Relaxed surfaces of Fe3LiNi2B2O10 (Pbam)

Miller indices refer to the conventional cell with roughly a = 9.2 Å, b = 12.2 Å, c = 3.0 Å. A slab's termination, or an adsorbate's site, needn't be the most stable one. Unless it was free, the lattice is the bulk crystal's, which may come from another functional.

A (201) slab (20 B, 30 Fe, 10 Li, 20 Ni and 100 O atoms), relaxed in r2SCAN+U:
180
Lattice="11.0235 0 0 0 12.2858 0 0 0 26.724" pbc="T T F"
Li 2.845 0.285 7.597
O 6.672 5.038 7.73
O 1.219 1.052 7.82
O 4.015 1.703 7.839
O 9.582 4.355 7.816
O 1.385 7.779 7.832
O 4.235 9.079 7.785
O 9.765 9.333 7.814
O 6.932 10.639 7.81
O 9.766 11.715 7.943
O 4.229 6.71 7.955
B 4.878 7.915 8.158
B 10.4 10.499 8.176
Ni 7.834 3.605 8.341
Ni 7.83 8.909 8.344
Ni 2.293 9.495 8.349
Fe 7.906 12.151 8.339
Fe 10.553 1.363 8.411
Ni 2.289 2.615 8.448
Fe 5.044 4.81 8.416
Fe 2.37 6.279 8.358
B 5.185 1.728 8.486
B 10.709 4.38 8.485
Fe 10.57 7.625 8.454
Fe 5.126 10.704 8.463
O 8.563 1.672 8.682
O 3.028 4.474 8.71
O 5.849 0.489 8.815
O 0.334 5.628 8.843
O 6.079 7.99 8.821
O 3.264 11.23 8.846
O 5.808 2.877 8.902
O 0.348 3.239 8.931
O 8.754 7.211 8.934
O 0.571 10.451 8.854
Li 7.177 6.167 9.17
Li 1.305 0.001 9.701
O 7.933 4.393 10.245
O 10.666 0.972 10.309
O 2.405 1.741 10.301
O 5.138 5.156 10.323
O 2.593 9.05 10.332
O 8.081 9.386 10.345
O 8.087 11.753 10.335
O 2.567 6.68 10.355
O 10.859 7.85 10.381
O 5.348 10.558 10.376
B 3.206 7.882 10.734
B 8.709 10.544 10.733
Fe 6.131 0.04 10.793
Fe 8.861 1.451 10.837
Fe 0.606 6.099 10.807
Ni 6.106 8.73 10.801
Ni 0.587 9.667 10.801
Fe 3.353 10.891 10.828
Ni 0.645 2.636 10.91
Ni 6.17 3.52 10.868
Fe 3.358 4.707 10.857
Fe 8.85 7.536 10.859
B 3.562 1.746 10.992
B 9.066 4.395 10.968
O 4.195 0.526 11.34
O 6.922 1.699 11.345
O 4.169 2.903 11.4
O 9.676 3.236 11.387
O 1.407 4.446 11.383
O 9.691 5.606 11.363
O 4.345 7.888 11.444
O 9.85 10.536 11.444
O 1.564 11.321 11.423
O 7.07 7.108 11.469
Li 5.354 6.115 12.051
Li 10.76 0.024 12.164
O 9.056 0.981 12.738
O 0.788 1.77 12.796
O 6.314 4.369 12.779
O 3.545 5.168 12.767
O 0.916 6.685 12.849
O 0.924 9.068 12.814
O 6.426 9.361 12.824
O 3.696 10.594 12.824
O 6.436 11.742 12.821
O 9.209 7.832 12.86
B 1.536 7.903 13.215
B 7.045 10.525 13.216
Ni 4.453 8.774 13.315
Ni 9.956 9.656 13.323
Fe 1.724 10.884 13.346
Fe 7.257 1.411 13.36
Ni 10.041 2.632 13.41
Ni 4.538 3.513 13.402
Fe 1.746 4.741 13.379
Fe 9.997 6.138 13.367
Fe 7.237 7.554 13.365
Fe 4.497 12.281 13.358
B 1.934 1.76 13.509
B 7.449 4.382 13.508
O 2.555 0.542 13.875
O 5.285 1.689 13.865
O 2.547 2.925 13.911
O 8.068 3.218 13.901
O 10.798 4.451 13.901
O 8.058 5.599 13.903
O 2.683 7.913 13.929
O 8.18 10.512 13.945
O 5.438 7.124 13.987
O 10.949 11.31 13.957
Li 3.734 6.167 14.561
Li 9.141 12.258 14.674
O 7.424 0.965 15.255
O 10.149 1.745 15.28
O 4.644 4.393 15.281
O 1.906 5.178 15.302
O 10.325 9.046 15.325
O 4.818 9.379 15.338
O 2.063 10.589 15.342
O 10.299 6.669 15.384
O 7.572 7.842 15.379
O 4.803 11.749 15.361
B 10.932 7.89 15.732
Ni 2.825 8.779 15.815
B 5.428 10.538 15.756
Fe 5.644 1.393 15.865
Ni 8.388 2.588 15.924
Ni 2.883 3.524 15.924
Fe 0.117 4.748 15.896
Fe 8.363 6.183 15.931
Fe 5.633 7.594 15.888
Ni 8.324 9.663 15.857
Fe 0.112 10.851 15.867
Fe 2.864 12.242 15.917
B 0.265 1.739 15.99
B 5.785 4.402 15.991
O 3.635 1.707 16.344
O 9.146 4.416 16.348
O 0.903 0.537 16.369
O 0.877 2.907 16.393
O 6.413 3.243 16.379
O 6.407 5.611 16.39
O 3.828 7.115 16.416
O 1.065 7.884 16.423
O 9.356 11.3 16.402
O 6.561 10.536 16.479
Li 2.165 6.144 17.024
Li 7.317 0.024 17.554
O 5.74 1.068 17.79
O 8.686 9.02 17.823
O 3.122 9.382 17.793
O 8.415 1.847 17.904
O 2.899 4.308 17.87
O 0.206 5.088 17.879
O 8.645 6.632 17.91
O 3.137 11.771 17.881
O 5.931 7.815 18.042
O 0.442 10.618 18.015
B 9.309 7.872 18.239
B 3.785 10.523 18.239
Fe 3.924 1.482 18.271
Fe 9.368 4.562 18.262
Fe 3.941 7.506 18.314
Ni 1.181 8.758 18.276
Fe 9.449 10.953 18.309
Fe 1.1 0.137 18.367
Ni 6.665 2.766 18.381
Ni 1.178 3.352 18.376
Fe 6.588 6.008 18.385
Ni 6.66 9.748 18.383
B 4.094 4.356 18.549
B 9.616 1.773 18.567
O 10.265 0.568 18.77
O 4.728 5.572 18.782
O 2.086 1.637 18.892
O 10.259 2.937 18.94
O 4.729 3.19 18.911
O 7.562 4.497 18.915
O 2.252 7.195 18.905
O 10.479 7.846 18.886
O 4.912 10.498 18.908
O 7.821 11.182 18.995
Li 0.626 6.429 19.127

A (201) slab (20 B, 30 Fe, 10 Li, 20 Ni and 100 O atoms, net moment 0.8 μB), relaxed in r2SCAN+U with the first 72 atoms held:
180
Lattice="11.0235 0 0 0 12.2858 0 0 0 26.07" pbc="T T F"
O 4.179 0.546 10.717
O 6.925 1.689 10.711
O 4.194 2.921 10.727
O 9.706 3.222 10.727
O 1.413 4.454 10.711
O 9.691 5.597 10.717
O 7.055 7.114 10.796
O 4.294 7.915 10.792
O 9.806 10.514 10.792
O 1.544 11.315 10.796
Li 10.819 0 11.45
Li 5.308 6.143 11.45
O 9.071 0.971 12.104
O 0.809 1.772 12.107
O 6.321 4.371 12.107
O 3.56 5.172 12.104
O 0.924 6.688 12.182
O 9.202 7.831 12.188
O 0.909 9.064 12.172
O 6.421 9.364 12.172
O 3.69 10.597 12.188
O 6.436 11.74 12.182
B 1.529 7.906 12.574
B 7.041 10.523 12.574
Fe 4.491 0 12.708
Fe 7.263 1.412 12.719
Ni 10.064 2.628 12.748
Ni 4.552 3.515 12.748
Fe 1.752 4.731 12.719
Fe 10.003 6.143 12.708
Fe 7.23 7.555 12.697
Ni 4.43 8.771 12.668
Ni 9.941 9.658 12.668
Fe 1.718 10.874 12.697
B 1.941 1.763 12.842
B 7.453 4.38 12.842
O 2.546 0.546 13.234
O 5.292 1.689 13.227
O 2.561 2.921 13.244
O 8.072 3.222 13.244
O 10.803 4.454 13.227
O 8.058 5.597 13.234
O 5.422 7.114 13.312
O 2.661 7.915 13.309
O 8.173 10.514 13.309
O 10.934 11.315 13.312
Li 9.186 0 13.966
Li 3.674 6.143 13.966
O 7.438 0.971 14.62
O 10.2 1.772 14.624
O 4.688 4.371 14.624
O 1.926 5.172 14.62
O 10.315 6.688 14.699
O 7.569 7.831 14.705
O 10.3 9.064 14.689
O 4.788 9.364 14.689
O 2.057 10.597 14.705
O 4.803 11.74 14.699
B 10.919 7.906 15.091
B 5.408 10.523 15.091
Fe 2.858 0 15.225
Fe 5.63 1.412 15.236
Fe 0.119 4.731 15.236
Fe 8.37 6.143 15.225
Fe 5.597 7.555 15.214
Ni 2.797 8.771 15.185
Ni 8.308 9.658 15.185
Fe 0.085 10.874 15.214
Ni 8.431 2.628 15.265
Ni 2.919 3.515 15.265
B 0.308 1.763 15.359
B 5.82 4.38 15.359
O 6.641 5.078 7.147
O 1.126 1.06 7.159
O 4.049 1.779 7.168
O 9.562 4.363 7.164
O 1.357 7.777 7.176
O 4.209 9.087 7.166
O 9.72 9.344 7.164
O 6.868 10.651 7.175
O 4.217 6.704 7.283
O 9.728 11.727 7.283
B 4.855 7.922 7.515
B 10.366 10.509 7.515
Ni 2.323 2.522 7.72
Ni 7.834 3.618 7.714
Fe 2.352 6.28 7.684
Ni 7.778 8.914 7.687
Ni 2.268 9.518 7.691
Fe 7.859 12.149 7.685
Fe 10.522 1.345 7.774
B 5.191 1.772 7.817
B 10.702 4.369 7.815
Fe 5.013 4.796 7.77
Fe 10.54 7.635 7.787
Fe 5.023 10.799 7.791
O 8.565 1.68 8.043
O 3.049 4.462 8.045
O 5.845 0.529 8.18
O 5.858 2.919 8.24
O 0.343 3.221 8.24
O 0.331 5.612 8.18
O 6.052 7.973 8.183
O 0.538 10.454 8.185
O 8.723 7.207 8.279
O 3.21 11.223 8.283
Li 7.076 6.2 8.672
Li 1.557 12.228 8.701
O 10.661 0.971 9.647
O 2.427 1.764 9.616
O 7.941 4.38 9.612
O 5.15 5.171 9.647
O 2.558 6.671 9.68
O 10.84 7.85 9.715
O 2.53 9.042 9.681
O 8.042 9.385 9.681
O 5.331 10.577 9.715
O 8.07 11.757 9.68
Fe 6.104 0.037 10.146
Fe 0.598 6.103 10.137
B 3.161 7.889 10.072
Ni 6.072 8.747 10.136
Ni 0.562 9.683 10.139
B 8.673 10.541 10.072
Fe 8.861 1.432 10.197
Ni 0.666 2.621 10.22
Ni 6.177 3.518 10.214
Fe 3.352 4.706 10.194
Fe 8.845 7.55 10.189
Fe 3.331 10.88 10.201
B 3.57 1.761 10.326
B 9.083 4.379 10.323
O 3.695 1.75 15.732
O 0.926 2.932 15.747
O 9.171 4.422 15.696
O 6.429 5.594 15.744
O 0.867 0.557 15.778
O 6.442 3.224 15.761
O 3.807 7.098 15.783
O 1.041 7.895 15.803
O 6.554 10.511 15.81
O 9.304 11.326 15.78
Li 2.145 6.132 16.378
Li 7.63 12.28 16.377
O 5.768 1.027 17.235
O 8.458 1.842 17.229
O 2.933 4.323 17.228
O 0.221 5.102 17.219
O 8.652 6.63 17.243
O 8.685 9.024 17.191
O 3.181 9.402 17.226
O 5.938 7.796 17.38
O 0.413 10.608 17.378
O 3.152 11.788 17.452
Fe 3.888 1.524 17.627
Fe 9.394 4.565 17.614
B 9.309 7.863 17.591
Ni 1.186 8.772 17.643
Ni 6.712 9.649 17.649
Fe 1.16 0.125 17.704
Ni 6.701 2.757 17.738
Ni 1.198 3.376 17.728
Fe 6.621 6.003 17.727
Fe 3.941 7.489 17.673
B 3.812 10.554 17.679
Fe 9.466 10.973 17.671
B 9.647 1.76 17.921
B 4.123 4.366 17.912
O 10.274 0.554 18.169
O 4.758 5.582 18.154
O 10.472 7.846 18.25
O 2.071 1.684 18.261
O 10.28 2.936 18.286
O 4.758 3.199 18.279
O 7.59 4.488 18.27
O 2.25 7.203 18.271
O 5.002 10.519 18.298
O 7.774 11.21 18.283
Li 0.626 6.438 18.473
Li 6.146 11.967 18.493

A (111) slab (16 B, 24 Fe, 8 Li, 16 Ni and 80 O atoms), relaxed in r2SCAN+U:
144
Lattice="9.7218 0 0 0.9259 12.6129 0 0 0 26.022" pbc="T T F"
O 10.197 8.843 6.847
Fe 1.683 7.383 7.428
B 1.299 9.766 7.48
O 2.419 0.077 7.627
O 0.846 11.022 7.801
O 9.924 6.395 7.917
O 2.495 9.21 7.869
O 5.333 5.851 7.985
Ni 8.745 8.056 8.04
O 7.83 9.84 8.211
Ni 3.325 1.594 8.355
B 5.974 6.975 8.385
O 5.299 8.182 8.467
Fe 0.872 0.091 8.551
O 4.202 3.235 8.773
Fe 3.876 5.053 8.797
O 2.705 6.622 8.813
O 7.3 6.93 8.786
Fe 8.911 11.22 8.841
O 9.393 3.303 8.86
Li 8.047 4.881 9.02
Li 3.962 11.47 9.195
O 1.58 1.931 9.307
B 0.935 3.164 9.251
Fe 6.277 9.621 9.293
O 8.744 0.3 9.428
Ni 3.514 8.436 9.496
O 4.184 0.334 9.685
Ni 7.998 2.196 9.746
O 1.704 4.274 9.686
O 6.833 3.749 9.846
Fe 0.787 6.079 9.824
O 9.688 8.073 9.903
O 7.08 11.599 9.94
B 5.492 0.226 10.039
O 4.61 10.003 10.243
O 2.406 11.988 10.257
B 10.378 9.14 10.421
O 6.197 1.289 10.509
Fe 5.264 3.128 10.511
O 9.653 10.364 10.539
O 4.33 5.143 10.767
O 8.928 5.56 10.752
Ni 7.864 7.244 10.774
O 1.948 9.05 10.79
Ni 2.57 0.957 10.962
O 7.013 9.068 10.995
B 5.024 6.286 11.214
O 4.322 7.476 11.217
Fe 10.51 12.256 11.298
Fe 2.55 4.345 11.545
O 3.442 2.645 11.552
O 6.305 6.216 11.62
Fe 7.878 10.705 11.627
O 8.564 2.525 11.673
Li 7.347 4.329 11.685
O 1.649 6.087 11.66
Li 2.944 10.672 11.694
O 0.815 1.276 12.048
Fe 5.179 9.166 11.963
B 9.853 2.475 12.059
Ni 2.499 7.791 12.311
O 8.779 12.254 12.317
Ni 6.984 1.483 12.47
O 5.867 3.156 12.488
O 0.825 3.613 12.492
O 4.132 12.287 12.452
Fe 9.595 5.554 12.644
O 8.694 7.424 12.719
O 6.131 10.974 12.711
B 5.427 12.207 12.818
O 1.472 11.369 12.94
O 3.62 9.337 13.082
B 9.387 8.498 13.204
O 5.195 0.669 13.303
O 8.683 9.731 13.311
Fe 4.294 2.539 13.378
O 3.342 4.48 13.53
O 8.022 4.937 13.534
Ni 6.904 6.61 13.552
O 0.961 8.419 13.57
Ni 1.667 0.302 13.711
O 6.035 8.452 13.705
B 4.035 5.618 13.963
O 3.351 6.817 13.974
Fe 9.636 11.54 14.059
Li 6.541 3.765 14.337
O 5.324 5.568 14.349
Li 2.148 10.034 14.328
O 7.583 1.877 14.402
O 2.518 2.006 14.362
Fe 6.936 10.001 14.395
Fe 1.617 3.748 14.477
O 0.724 5.448 14.471
Fe 4.304 8.45 14.724
O 9.566 0.617 14.805
B 8.864 1.807 14.808
O 7.801 11.638 15.027
Ni 1.596 7.136 15.06
Ni 6.024 0.849 15.248
O 3.144 11.656 15.232
O 4.96 2.533 15.27
O 9.558 2.95 15.255
Fe 8.625 4.965 15.511
O 7.691 6.804 15.513
O 5.161 10.342 15.483
B 4.436 11.566 15.601
O 2.686 8.718 15.765
O 10.204 10.703 15.779
B 8.396 7.867 15.983
O 4.2 0.02 16.119
O 7.734 9.106 16.082
Fe 3.38 2.014 16.198
O 7.055 4.344 16.176
O 2.462 3.819 16.336
Ni 5.89 5.897 16.276
O 9.704 7.759 16.337
Ni 1.578 12.269 16.526
O 5.144 7.793 16.594
O 2.587 6.162 16.715
Fe 8.537 11.085 16.729
B 3.232 4.929 16.771
Li 1.13 9.236 16.827
Li 5.841 3.212 17.002
O 6.588 1.163 17.236
O 1.461 1.471 17.209
Fe 0.291 3.04 17.225
O 4.495 4.79 17.162
O 9.686 4.858 17.249
Fe 5.903 9.486 17.181
Fe 3.295 8.002 17.471
B 7.914 1.118 17.637
O 9.515 12.524 17.555
Ni 0.841 6.499 17.667
O 6.984 10.866 17.811
Ni 5.143 0.037 17.982
O 8.556 2.242 18.037
O 3.964 1.698 18.106
O 4.246 9.684 18.221
O 2.598 11.496 18.153
O 1.747 8.016 18.395
B 3.793 10.94 18.542
Fe 2.483 0.71 18.594
O 4.617 11.863 19.175

A (101) slab (16 B, 24 Fe, 8 Li, 16 Ni and 80 O atoms, net moment 1.4 μB), relaxed in r2SCAN+U with the first 52 atoms held:
144
Lattice="9.7218 0 0 0 12.2858 0 0 0 25.5249" pbc="T T F"
O 4.289 6.688 10.682
O 4.272 9.064 10.676
B 4.974 7.906 10.904
Fe 5.227 4.731 10.986
Fe 5.189 10.874 10.974
B 5.442 1.763 11.056
O 6.127 0.546 11.278
O 6.144 2.921 11.284
O 6.258 7.915 11.32
O 1.49 0.971 11.351
O 1.638 7.831 11.399
Ni 2.616 2.628 11.716
Fe 2.546 6.143 11.693
Li 7.407 6.143 11.693
Ni 2.477 9.658 11.671
O 3.454 4.454 11.988
O 3.602 11.315 12.036
O 8.556 4.371 12.066
O 8.67 9.364 12.103
O 8.687 11.74 12.109
B 9.372 10.523 12.331
Fe 9.625 1.412 12.413
Fe 9.587 7.555 12.401
B 0.118 4.38 12.483
O 0.82 3.222 12.711
O 0.804 5.597 12.705
O 0.934 10.514 12.747
O 5.888 5.172 12.778
O 6.036 10.597 12.826
Li 2.083 0 13.12
Fe 6.944 0 13.12
Ni 7.013 3.515 13.143
Ni 6.875 8.771 13.098
O 7.852 1.689 13.415
O 3.232 1.772 13.493
O 3.363 6.688 13.535
O 8 7.114 13.463
O 3.346 9.064 13.53
Fe 4.301 4.731 13.84
B 4.048 7.906 13.758
Fe 4.263 10.874 13.828
B 4.516 1.763 13.91
O 5.201 0.546 14.132
O 5.218 2.921 14.137
O 0.564 0.971 14.204
O 5.332 7.915 14.174
O 0.712 7.831 14.253
Fe 1.62 6.143 14.547
Li 6.481 6.143 14.547
Ni 1.551 9.658 14.525
Ni 1.69 2.628 14.57
O 2.528 4.454 14.842
O 7.638 4.968 7.19
O 7.891 10.583 7.174
Fe 8.743 0.012 7.454
Ni 8.639 3.403 7.632
Ni 8.717 8.862 7.616
O 9.522 1.701 7.713
O 4.976 1.732 7.772
O 5.21 9.084 7.783
Li 3.89 0.25 7.95
O 5.233 6.693 7.895
O 0.017 7.269 7.907
B 5.889 7.91 8.007
B 6.226 1.708 8.231
Fe 6.16 4.844 8.2
Fe 6.287 10.697 8.245
O 6.906 0.48 8.444
O 7.186 7.948 8.447
O 2.44 0.995 8.647
O 6.914 2.864 8.551
O 2.575 7.826 8.645
Li 8.399 6.102 8.726
Fe 3.566 6.27 8.825
Ni 3.548 2.6 8.904
Ni 3.505 9.536 8.865
O 4.329 4.473 9.011
O 4.578 11.223 9.093
O 9.491 4.383 9.193
O 9.638 9.4 9.335
O 9.684 11.753 9.334
Fe 0.84 1.429 9.405
Fe 0.841 7.538 9.473
B 0.648 10.557 9.504
B 1.066 4.396 9.6
O 1.761 3.244 9.837
O 1.745 5.614 9.824
O 1.962 10.494 9.833
O 6.811 5.19 9.995
O 6.988 10.56 10.042
Fe 7.915 0.054 10.193
Ni 7.916 3.502 10.314
Ni 7.834 8.744 10.279
Li 2.887 0.035 10.384
O 8.768 1.708 10.588
O 8.973 7.121 10.616
O 4.157 1.776 10.663
O 2.65 11.324 14.818
O 7.561 4.4 14.942
O 7.735 9.387 14.969
O 7.741 11.767 14.995
Fe 8.69 1.398 15.171
Fe 8.705 7.625 15.175
B 8.431 10.557 15.202
B 8.847 4.408 15.322
O 9.573 3.255 15.505
O 9.554 5.622 15.559
O 0.004 10.53 15.594
O 4.878 5.165 15.658
O 5.083 10.598 15.759
Li 1.161 0.051 16.064
Ni 6.011 3.541 16.136
Ni 5.897 8.799 16.063
Fe 5.954 12.271 16.195
O 6.917 1.718 16.308
O 7.124 7.158 16.293
O 2.215 1.873 16.428
O 2.376 6.643 16.435
O 2.475 9.038 16.377
Fe 3.245 4.604 16.612
B 3.141 7.852 16.625
Fe 3.298 10.981 16.597
B 3.538 1.798 16.798
O 4.205 0.584 16.863
O 9.453 1.065 17.006
O 4.222 2.971 17.029
Li 5.636 6.177 17.019
O 4.423 7.754 16.988
O 9.637 7.876 17.186
Ni 0.655 2.805 17.343
Fe 0.572 6.005 17.409
Ni 0.669 9.831 17.399
O 1.896 11.286 17.622
O 1.63 4.505 17.688
O 6.583 4.59 17.78
Fe 7.902 1.379 17.899
Fe 7.914 7.676 17.906
O 6.933 9.348 17.878
O 7.045 11.802 17.866
B 7.673 10.532 18.13
B 7.85 4.491 18.186
O 8.52 3.258 18.322
O 8.595 5.714 18.39
O 8.928 10.44 18.545
